Relaxed structures: amorphous Fe73Si17B10

A learned potential made each cell by melting and quenching, and DFT then relaxed it at 0 K.

A cell of the glass, with its volume free (10 B, 73 Fe and 17 Si atoms), relaxed in r2SCAN:
100
Lattice="10.3915 0 0 0 10.3915 0 0 0 10.3915" pbc="T T T"
Fe 4.381 1.043 0.089
Fe 8.07 2.557 0.273
Fe 2.022 4.319 0.321
Fe 9.956 4.466 0.602
Si 4.257 5.566 0.686
Fe 1.921 6.766 0.773
Fe 6.53 7.046 0.889
Fe 0.372 8.862 0.853
Fe 6.763 0.55 0.956
Fe 9.371 6.87 1.232
Fe 2.768 9.51 1.279
Fe 9.389 0.426 1.377
Fe 1.549 1.341 1.352
B 9.904 2.566 1.538
Si 3.417 2.872 1.516
Si 5.208 9.238 1.541
Fe 5.835 2.974 1.697
Si 7.76 4.643 1.759
Fe 3.939 7.333 2.213
Fe 7.995 8.774 2.244
Fe 1.292 3.445 2.416
Fe 4.556 1.013 2.505
Si 0.601 5.739 2.547
Fe 8.045 2.126 2.697
Fe 2.922 5.217 2.768
Fe 5.493 5.406 2.822
Fe 1.726 7.728 3.036
Si 0.932 9.913 2.964
Fe 7.757 6.503 3.175
Fe 10.336 1.614 3.323
Fe 9.503 4.109 3.294
Fe 5.862 7.817 3.409
Fe 6.441 10.208 3.392
Fe 2.44 1.314 3.662
Fe 4.098 3.156 3.775
Fe 3.484 9.455 3.817
Fe 9.852 7.959 3.875
Si 8.832 10.291 3.893
Fe 7.156 4.176 4.049
Si 6.237 2.104 4.198
Fe 1.135 3.517 4.748
Fe 3.649 7.123 4.706
Fe 0.949 6.056 4.979
Si 3.194 4.796 5.081
Fe 8.851 2.219 5.173
Si 6.259 6.141 5.224
Fe 8.868 6.069 5.184
Fe 7.768 8.272 5.219
Si 5.426 9.09 5.224
Fe 4.597 0.95 5.276
Fe 1.376 8.734 5.332
Si 0.82 1.239 5.418
B 9.736 4.203 5.451
B 2.642 0.25 5.575
Fe 7.265 0.258 5.652
Fe 5.235 3.713 5.875
Fe 2.858 2.489 6.17
Fe 9.562 10.135 6.286
Fe 7.848 4.089 6.376
Fe 3.472 8.912 6.541
Fe 4.353 5.933 6.826
Si 6.701 2.091 6.868
Fe 0.1 2.839 6.974
Fe 1.92 4.638 7.038
Si 1.963 6.985 7.023
Fe 9.992 7.829 7.026
B 3.471 0.671 7.096
Fe 9.963 5.398 7.208
Fe 5.729 7.869 7.176
Fe 7.57 6.377 7.299
Fe 5.486 10.284 7.305
Fe 1.41 0.143 7.405
B 3.766 3.925 7.681
Fe 7.901 9.064 7.764
Fe 8.785 1.55 7.9
Si 5.995 4.347 7.971
Fe 4.691 2.084 8.055
B 3.799 7.674 8.218
Fe 2.4 2.238 8.73
Fe 8.613 4.012 8.728
Fe 3.604 9.918 8.768
Si 0.655 3.962 8.89
Fe 2.961 5.727 8.933
Fe 9.936 9.889 8.895
Fe 6.782 0.846 8.969
B 6.957 7.663 9.001
Fe 1.724 8.294 9.01
Fe 5.41 6.378 9.075
Fe 0.521 6.219 9.245
Fe 8.442 6.403 9.489
B 9.872 7.951 9.506
Fe 5.737 9.166 9.563
Si 1.601 0.155 9.806
Fe 10.355 1.968 9.843
Fe 4.357 3.682 9.775
B 8.555 0.643 9.898
B 5.999 2.392 9.996
Fe 6.62 4.585 10.194
Fe 3.913 7.829 10.275
Fe 8.138 8.919 10.266

A cell of the glass, with its volume free (10 B, 73 Fe and 17 Si atoms), relaxed in r2SCAN:
100
Lattice="10.4001 0 0 0 10.4001 0 0 0 10.4001" pbc="T T T"
Fe 4.291 7.713 0.109
Fe 5.133 2 0.322
B 8.671 8.069 0.271
Fe 5.19 4.761 0.371
B 6.525 0.358 0.48
Fe 2.622 4.068 0.487
Fe 8.455 10.129 0.659
Fe 0.741 0.228 0.864
Fe 9.281 6.177 0.908
Fe 6.831 6.588 0.878
Fe 9.545 1.979 1.269
Fe 0.285 4.067 1.341
Fe 7.906 4.052 1.526
Si 3.299 6.051 1.474
Fe 2.301 8.23 1.748
Fe 3.372 0.074 1.847
Fe 1.966 2.079 1.792
B 5.879 3.366 1.881
Fe 5.717 9.361 1.893
Fe 0.999 6.281 1.981
Fe 10.243 8.68 2.028
Fe 6.801 1.411 2.324
B 6.108 5.069 2.285
Fe 7.86 8.275 2.284
Si 4.373 2.051 2.558
Fe 5.175 6.991 2.61
Fe 4.259 4.338 2.853
B 9.595 6.934 2.886
Fe 9.107 0.278 2.951
Si 1.926 4.329 3.036
Fe 7.612 6.098 3.157
Fe 9.549 4.753 3.317
Si 8.7 2.524 3.351
Fe 0.531 2.542 3.675
Si 3.427 8.826 3.671
Fe 1.255 10.189 3.654
Fe 4.956 0.29 3.833
Fe 6.883 3.793 3.791
Fe 3.005 6.487 3.909
Si 6.952 9.708 4.012
Fe 0.947 7.657 4.19
Fe 2.66 1.966 4.32
Si 9.34 8.826 4.34
B 9.263 6.621 4.524
Fe 5.423 5.547 4.673
Fe 4.912 2.648 4.846
Fe 7.281 1.486 4.867
Fe 7.216 7.587 4.944
Fe 0.685 5.361 5.011
Fe 9.892 0.968 5.242
Fe 3.074 4.373 5.183
Fe 5.031 8.463 5.406
Fe 9.218 3.258 5.517
Fe 8.168 5.25 5.49
Si 3.56 0.109 5.565
B 3.785 6.355 5.758
Si 1.219 3.155 5.943
Fe 2.496 8.37 6.066
Fe 6.527 3.547 6.194
Fe 8.097 9.844 6.19
Fe 0.246 9.182 6.273
Fe 9.073 7.343 6.421
Fe 5.73 0.679 6.529
Fe 1.629 0.784 6.595
Si 6.498 6.198 6.784
Fe 3.67 2.277 6.939
Fe 2.107 5.999 6.996
Fe 4.473 4.712 7.087
B 9.854 0.376 7.333
Fe 8.108 1.567 7.254
Fe 10.247 5.063 7.303
Fe 6.617 8.474 7.406
Fe 4.31 7.26 7.505
Si 8.3 3.881 7.638
Fe 10.373 2.432 7.714
Fe 3.799 9.867 7.814
Si 0.355 7.425 7.935
Fe 1.988 3.794 8.232
Fe 6.172 2.88 8.39
Fe 8.898 9.103 8.524
Fe 1.008 9.897 8.506
B 4.759 1.293 8.561
Fe 6.658 0.331 8.768
B 5.174 8.621 8.815
Fe 8.555 6.691 8.903
Fe 2.412 7.735 8.873
Fe 5.874 6.484 9.017
Si 4.074 3.32 9.118
Si 3.445 5.695 9.197
Fe 9.51 0.979 9.369
Fe 2.773 1.353 9.469
Fe 9.511 3.989 9.639
Fe 0.943 5.674 9.642
Si 7.317 4.744 9.728
Si 0.858 2.506 10.037
Fe 6.789 8.673 10.087
Fe 4.712 10.153 10.09
Fe 7.52 2.238 10.24
Fe 0.303 8.195 10.178
Si 2.516 9.528 10.249

A cell of the glass, with its volume free (10 B, 73 Fe and 17 Si atoms), relaxed in r2SCAN:
100
Lattice="10.3956 0 0 0 10.3956 0 0 0 10.3956" pbc="T T T"
Fe 1.594 8.985 0.004
Fe 8.231 5.987 0.054
Si 0.125 5.327 0.42
Si 4.693 5.492 0.447
Fe 5.481 9.006 0.438
Fe 9.687 10.048 0.436
Fe 6.607 4.309 0.499
Fe 3.521 7.49 0.456
Si 5.575 2.248 0.623
Fe 2.433 5.089 0.599
B 10.175 1.71 0.918
Fe 8.005 2.017 1.369
Fe 1.404 3.124 1.39
Fe 6.325 7.004 1.363
Si 3.32 9.656 1.427
Fe 3.429 1.61 1.709
Fe 1.26 6.699 1.894
Fe 5.422 0.37 2.032
Fe 1.273 0.536 2.001
Fe 4.052 3.816 1.984
Si 8.265 4.453 2.134
Fe 8.866 6.922 2.131
Fe 7.436 9.231 2.189
Fe 0.06 8.738 2.316
Fe 9.255 0.358 2.643
Fe 3.7 6.252 2.578
Fe 6.143 3.092 2.801
B 2.266 4.683 2.76
Fe 4.949 8.368 2.923
Fe 10.068 2.471 2.975
Fe 0.139 4.792 3.141
Fe 6.075 5.598 3.153
Fe 2.362 8.291 3.304
Si 7.127 1.022 3.397
B 7.04 7.513 3.371
Fe 3.286 0.069 3.682
Fe 2.123 2.626 3.764
Si 0.077 7.005 4.037
Fe 4.533 1.947 4.164
Fe 8.167 3.231 4.197
Fe 8.335 5.775 4.24
Fe 8.732 8.599 4.239
Fe 0.766 0.07 4.304
Fe 3.885 4.384 4.325
Fe 2.062 5.858 4.523
Fe 6.102 9.556 4.71
Fe 8.698 0.561 5.012
Si 6.145 4.242 4.985
Fe 4.449 6.834 4.966
Fe 0.124 2.212 5.425
Fe 6.921 7.15 5.427
Fe 6.47 1.681 5.543
Fe 9.931 4.613 5.632
Si 3.585 9.202 5.564
Fe 1.329 8.329 5.664
Fe 2.475 1.085 5.858
B 8.547 2.348 6.01
Fe 9.431 7.189 6.235
Fe 4.515 3.082 6.341
Si 7.912 9.154 6.445
Fe 1.685 3.637 6.606
B 8.063 5.556 6.56
Fe 10.27 10.054 6.644
Si 3.521 5.146 6.664
Si 1.138 6.043 6.692
Fe 7.167 3.543 6.851
Si 5.427 8.083 6.877
Fe 4.857 0.33 6.955
Fe 5.835 5.67 6.975
Fe 3.133 7.394 7.015
Fe 7.778 0.986 7.459
B 5.767 2.169 7.634
Si 0.898 1.574 7.693
Fe 9.389 3.225 7.72
Fe 2.289 9.883 7.864
Fe 3.19 2.088 8.047
Fe 7.877 7.195 8.033
Fe 0.627 7.917 8.114
Fe 9.89 5.549 8.365
Fe 6.478 9.322 8.5
Si 7.449 4.88 8.647
Fe 2.297 5.631 8.644
Fe 8.912 9.363 8.567
B 6.013 0.864 8.675
Fe 5.043 4.029 8.689
Fe 4.176 8.789 8.766
B 2.521 7.707 8.927
B 0.419 10.042 8.886
Fe 7.163 2.562 9.222
Fe 5.795 6.805 9.242
Fe 9.458 1.381 9.28
Fe 1.002 3.444 9.285
Fe 4.267 0.585 9.766
Fe 1.611 1.08 10.045
B 1.554 6.857 10.116
Si 3.225 3.023 10.174
Fe 7.215 0.311 10.289
Fe 9.101 3.603 10.305
Fe 9.993 7.621 10.283
Si 7.741 8.306 10.323

A cell of the glass, with its volume free (10 B, 73 Fe and 17 Si atoms), relaxed in r2SCAN:
100
Lattice="10.3929 0 0 0 10.3929 0 0 0 10.3929" pbc="T T T"
Fe 5.452 5.6 0.073
Fe 1.253 3.326 0.393
Si 0.747 0.304 0.508
Si 4.207 7.719 0.489
Fe 8.769 9.663 0.5
Fe 1.481 8.496 0.586
Fe 6.144 9.813 0.736
Fe 7.276 3.34 0.912
Fe 9.481 1.954 0.97
Si 0.965 6.053 1.131
Fe 3.533 9.931 1.118
Fe 9.473 4.532 1.15
Fe 5.055 1.611 1.277
Si 7.794 7.522 1.275
Si 5.289 3.859 1.933
Si 7.364 1.179 2.014
Fe 2.809 4.453 2.035
Fe 2.197 1.707 2.095
Fe 7.113 5.367 2.306
Fe 4.591 6.019 2.303
Fe 2.713 7.376 2.287
Fe 5.523 8.195 2.55
Si 0.484 3.262 2.648
Fe 10.174 7.943 2.575
Fe 9.725 0.269 2.734
Fe 1.661 9.835 2.7
Fe 7.649 9.451 2.761
B 3.488 9.099 3.215
Fe 5.06 0.082 3.318
Si 4.11 2.247 3.343
Fe 8.353 2.97 3.32
Si 9.267 5.377 3.315
Fe 1.126 5.667 3.383
Fe 7.932 7.248 3.601
Fe 0.91 1.556 4.343
Fe 2.35 3.531 4.304
Fe 5.132 4.215 4.299
B 8.972 8.943 4.262
Fe 3.392 5.861 4.43
Si 5.919 6.472 4.352
Fe 6.852 1.203 4.477
Fe 2.034 7.916 4.482
Fe 10.21 3.727 4.823
Fe 4.442 8.264 4.833
Fe 0.431 9.502 4.763
Fe 2.939 0.142 4.903
Fe 7.657 4.863 4.859
Fe 9.967 7.139 4.996
Fe 6.929 8.934 4.956
Fe 8.971 0.598 5.093
B 6.638 3.04 5.158
Fe 4.652 2.154 5.607
Fe 1.296 5.6 5.699
B 2.38 2.05 5.775
Si 5.267 10.337 5.855
B 9.458 5.189 6.049
B 10.217 2.039 6.065
Fe 7.67 6.754 6.235
B 2.967 7.133 6.201
Fe 8.388 3.03 6.264
Fe 4.776 6.264 6.433
Fe 3.284 3.936 6.459
B 7.376 10.341 6.517
Fe 9.023 8.972 6.598
Fe 1.025 0.442 6.695
Fe 6.024 4.247 6.69
Fe 1.294 8.271 6.807
Fe 3.497 9.164 6.923
Fe 6.14 8.422 7.2
Fe 6.559 1.744 7.256
Fe 0.294 3.747 7.298
Fe 9.046 1.057 7.52
Fe 10.107 6.59 7.467
Fe 3.116 1.528 7.603
B 4.758 2.863 7.762
Fe 8.346 4.938 7.776
Fe 2.267 5.757 7.756
Si 6.394 6.178 8.232
Si 4.354 4.907 8.4
Fe 3.961 7.315 8.503
Fe 8.301 7.603 8.562
Si 2.259 3.607 8.706
Fe 7.483 9.904 8.672
Fe 10.268 9.405 8.762
Fe 0.745 1.717 8.874
Fe 6.435 3.66 8.994
Si 1.375 7.417 9.011
Si 4.835 9.471 9.028
Fe 2.352 9.836 9.02
Fe 5.036 1.323 9.244
Fe 9.026 3.135 9.299
Fe 0.286 5.115 9.347
B 9.305 0.842 9.544
Fe 6.327 7.843 9.83
Fe 7.325 1.423 9.961
Fe 7.92 5.559 10.105
Si 2.856 1.509 10.183
Fe 4.125 3.454 10.275
Fe 2.915 5.714 10.275
Fe 9.768 7.302 10.345
